Relaxed surfaces of CTi2N2Mg (P-3m1)

Miller indices refer to the conventional cell with roughly a = 3.0 Å, c = 37.5 Å. A slab's termination, or an adsorbate's site, needn't be the most stable one. Unless it was free, the lattice is the bulk crystal's, which may come from another functional.

A (0 1 -1 10) slab (25 C, 25 Mg, 50 N and 50 Ti atoms), relaxed in r2SCAN:
150
Lattice="3.0268 0 0 0 45.6971 0 0 0 23.4508" pbc="T T F"
N 0 33.64 7.346
C 0 39.633 7.325
C 0 42.679 7.331
C 0 0.035 7.356
C 0 3.095 7.408
N 0 9.333 7.449
N 0 15.409 7.434
Mg 1.513 19.869 7.438
N 0 21.484 7.407
Mg 1.513 25.944 7.409
N 0 27.562 7.379
Mg 1.513 32.015 7.379
C 0 36.595 7.356
Ti 1.513 38.055 7.423
Ti 1.513 41.139 7.423
Ti 1.513 44.211 7.446
Ti 1.513 1.588 7.481
N 0 6.069 7.525
Mg 1.513 7.725 7.478
Mg 1.513 13.795 7.463
N 0 24.32 7.527
N 0 30.399 7.496
Ti 1.513 34.962 7.503
Ti 1.513 4.663 7.555
Ti 1.513 10.667 7.636
N 0 12.169 7.58
Ti 1.513 16.741 7.614
N 0 18.245 7.556
Ti 1.513 22.816 7.586
Ti 1.513 28.892 7.558
N 1.513 16.862 9.544
N 1.513 22.937 9.516
Ti 0 24.449 9.531
N 1.513 29.013 9.487
Ti 0 30.527 9.504
N 1.513 35.078 9.46
C 1.513 38.06 9.501
Ti 0 39.614 9.531
C 1.513 41.125 9.507
Ti 0 42.665 9.547
C 1.513 44.187 9.529
Ti 0 0.018 9.574
C 1.513 1.551 9.559
Ti 0 3.067 9.614
C 1.513 4.622 9.59
Ti 0 6.176 9.604
N 1.513 10.786 9.567
Ti 0 12.296 9.581
Mg 0 15.272 9.64
Ti 0 18.373 9.559
Mg 0 21.347 9.614
N 1.513 25.823 9.633
Mg 0 27.424 9.585
N 1.513 31.898 9.604
Mg 0 33.5 9.551
Ti 0 36.552 9.567
N 1.513 7.6 9.693
Mg 0 9.175 9.652
N 1.513 13.673 9.688
N 1.513 19.747 9.663
N 0 30.527 11.63
N 0 36.597 11.606
C 0 0 11.725
Ti 1.513 1.525 11.742
N 0 12.302 11.712
N 0 18.376 11.688
Ti 1.513 19.81 11.74
Mg 1.513 22.849 11.725
N 0 24.452 11.659
Ti 1.513 25.887 11.711
Mg 1.513 28.924 11.697
Ti 1.513 31.962 11.686
N 0 33.395 11.739
Mg 1.513 34.985 11.686
Ti 1.513 38.046 11.69
C 0 39.581 11.672
Ti 1.513 41.112 11.688
C 0 42.638 11.698
Ti 1.513 44.172 11.709
C 0 3.059 11.753
Ti 1.513 4.585 11.763
C 0 6.116 11.778
Ti 1.513 7.651 11.76
N 0 9.1 11.844
Mg 1.513 10.713 11.764
Ti 1.513 13.735 11.764
N 0 15.17 11.82
Mg 1.513 16.773 11.754
N 0 21.245 11.792
N 0 27.321 11.763
N 1.513 13.799 13.847
N 1.513 19.874 13.817
Mg 0 24.35 13.837
N 1.513 25.95 13.788
Mg 0 30.426 13.81
N 1.513 32.024 13.763
Mg 0 36.522 13.798
N 1.513 38.098 13.758
Ti 0 39.521 13.847
Ti 0 42.63 13.837
C 1.513 1.511 13.922
Ti 0 3.032 13.904
C 1.513 4.572 13.944
Ti 0 6.083 13.92
C 1.513 7.637 13.95
Ti 0 9.145 13.884
Mg 0 12.197 13.9
Ti 0 15.17 13.947
Mg 0 18.273 13.866
Ti 0 21.248 13.92
N 1.513 22.76 13.935
Ti 0 27.324 13.892
N 1.513 28.835 13.907
Ti 0 33.401 13.87
N 1.513 34.911 13.884
C 1.513 41.076 13.861
C 1.513 44.146 13.892
Ti 0 45.679 13.877
N 1.513 10.619 13.991
N 1.513 16.684 13.964
Ti 1.513 28.956 15.837
Ti 1.513 35.03 15.815
Ti 1.513 10.735 15.948
Ti 1.513 16.805 15.893
N 0 21.377 15.924
Ti 1.513 22.881 15.865
N 0 27.452 15.895
N 0 33.528 15.871
N 0 39.628 15.926
Ti 1.513 41.034 15.896
Ti 1.513 1.486 16.005
Ti 1.513 4.558 16.028
Ti 1.513 7.642 16.028
N 0 15.298 15.955
Mg 1.513 19.753 16.041
N 0 24.213 16.044
Mg 1.513 25.828 16.013
N 0 30.288 16.017
Mg 1.513 31.902 15.988
N 0 36.364 16.001
Mg 1.513 37.972 15.973
C 0 42.602 16.043
Ti 1.513 44.109 15.969
C 0 3.019 16.12
C 0 6.064 16.126
C 0 9.102 16.095
N 0 12.057 16.105
Mg 1.513 13.682 16.071
N 0 18.136 16.072
C 0 45.662 16.094
